Relaxed crystal structures

K3ZnPH2 (R3m), relaxed in r2SCAN:
{"group": "R3m", "cell": {"a": 4.039, "c": 34.988}, "sites": [["K", "3a", 0, 0, 0.0733], ["K", "3a", 0, 0, 0.9271], ["K", "3a", 0, 0, 0.4996], ["Zn", "3a", 0, 0, 0.6672], ["P", "3a", 0, 0, 0.3339], ["H", "3a", 0, 0, 0.7863], ["H", "3a", 0, 0, 0.2128]]}

K2ZnPH (I4mm), relaxed in r2SCAN:
{"group": "I4mm", "cell": {"a": 4.741, "c": 13.234}, "sites": [["Zn", "2a", 0, 0, 0], ["P", "2a", 0, 0, 0.1576], ["H", "2a", 0, 0, 0.8819], ["K", "2a", 0, 0, 0.3915], ["K", "2a", 0, 0, 0.6725]]}

K3ZnP2H (Cm), relaxed in r2SCAN:
{"group": "Cm", "cell": {"a": 9.429, "b": 5.828, "c": 8.388, "beta": 101.28}, "sites": [["Zn", "2a", 0, 0, 0], ["P", "2a", 0.1408, 0, 0.2476], ["P", "2a", 0.8922, 0, 0.7485], ["K", "2a", 0.2168, 0, 0.6507], ["K", "2a", 0.82, 0, 0.3538], ["K", "2a", 0.5928, 0, 0.8905], ["H", "2a", 0.2717, 0, 0.1846]]}

Rb3ZnP2H (Cm), relaxed in r2SCAN:
{"group": "Cm", "cell": {"a": 9.918, "b": 6.112, "c": 8.509, "beta": 100.82}, "sites": [["Zn", "2a", 0, 0, 0], ["P", "2a", 0.1402, 0, 0.2399], ["P", "2a", 0.8916, 0, 0.7557], ["Rb", "2a", 0.219, 0, 0.6577], ["Rb", "2a", 0.8259, 0, 0.3525], ["Rb", "2a", 0.594, 0, 0.908], ["H", "2a", 0.2618, 0, 0.1714]]}

Rb3ZnP2H (Cm), relaxed in r2SCAN:
{"group": "Cm", "cell": {"a": 10.483, "b": 5.901, "c": 8.355, "beta": 116.11}, "sites": [["Zn", "2a", 0, 0, 0], ["P", "2a", 0.0745, 0, 0.2972], ["P", "2a", 0.9183, 0, 0.715], ["Rb", "2a", 0.7443, 0, 0.2588], ["Rb", "2a", 0.2702, 0, 0.7783], ["Rb", "2a", 0.5377, 0, 0.5603], ["H", "2a", 0.2234, 0, 0.3429]]}

Cs3ZnP2H (Cm), relaxed in r2SCAN:
{"group": "Cm", "cell": {"a": 10.521, "b": 6.422, "c": 8.646, "beta": 100.81}, "sites": [["Zn", "2a", 0, 0, 0], ["P", "2a", 0.1377, 0, 0.2329], ["P", "2a", 0.8916, 0, 0.7625], ["Cs", "2a", 0.2205, 0, 0.6656], ["Cs", "2a", 0.831, 0, 0.3509], ["Cs", "2a", 0.5942, 0, 0.9153], ["H", "2a", 0.2504, 0, 0.1614]]}

K3ZnP2H (Cm), relaxed in r2SCAN:
{"group": "Cm", "cell": {"a": 10.006, "b": 5.624, "c": 8.233, "beta": 115.44}, "sites": [["Zn", "2a", 0, 0, 0], ["P", "2a", 0.0728, 0, 0.2992], ["P", "2a", 0.9182, 0, 0.7125], ["K", "2a", 0.7443, 0, 0.2715], ["K", "2a", 0.2691, 0, 0.7733], ["K", "2a", 0.5393, 0, 0.5647], ["H", "2a", 0.2286, 0, 0.3473]]}

Rb3ZnP2H (Cm), relaxed in r2SCAN:
{"group": "Cm", "cell": {"a": 10.267, "b": 5.954, "c": 9.777, "beta": 120.83}, "sites": [["Zn", "2a", 0, 0, 0], ["P", "2a", 0.0221, 0, 0.2405], ["P", "2a", 0.9215, 0, 0.7484], ["Rb", "2a", 0.2009, 0, 0.6515], ["Rb", "2a", 0.7275, 0, 0.3463], ["Rb", "2a", 0.6393, 0, 0.8892], ["H", "2a", 0.1849, 0, 0.3322]]}

K3ZnPH2 (Imm2), relaxed in r2SCANh:
{"group": "Imm2", "cell": {"a": 4.687, "b": 10.932, "c": 7.148}, "sites": [["P", "2a", 0, 0, 0], ["Zn", "2a", 0, 0, 0.3097], ["H", "4d", 0, 0.1207, 0.4487], ["K", "4d", 0, 0.3033, 0.6784], ["K", "2b", 0, 0.5, 0.2008]]}

K3ZnPH2 (Cm), relaxed in r2SCANh:
{"group": "Cm", "cell": {"a": 10.377, "b": 5.667, "c": 7.252, "beta": 127.94}, "sites": [["Zn", "2a", 0, 0, 0], ["P", "2a", 0.9803, 0, 0.6772], ["K", "2a", 0.3004, 0, 0.6963], ["K", "2a", 0.5377, 0, 0.4551], ["K", "2a", 0.728, 0, 0.1116], ["H", "4b", -0.0016, 0.2337, 0.132]]}
